Relaxed structures: CdI2 on SnS2

In the stack, the two sheets are strained by up to about 3% to share a cell.

The stack (Cd3I6S8Sn4), relaxed in r2SCAN+rVV10:
21
Lattice="7.3385 0 0 -3.6693 6.3554 0 0 0 23.9852" pbc="T T F"
S 0.001 2.119 7.002
S 3.669 2.119 7.002
S -1.835 5.295 7.002
S 1.834 5.297 7.002
Sn 0 0 8.465
Sn 3.668 0 8.466
Sn -1.834 3.177 8.466
Sn 1.835 3.178 8.467
S 1.836 1.053 9.928
S 5.506 1.066 9.924
S 0.002 4.237 9.935
S 3.664 4.236 9.931
I 5.2 0.164 13.535
I 1.532 2.293 13.531
I -2.133 4.407 13.528
Cd 0.31 0.17 15.26
Cd 3.979 2.289 15.26
Cd 0.311 4.407 15.258
I 2.756 0.171 16.989
I -0.914 2.288 16.989
I 2.757 4.407 16.99
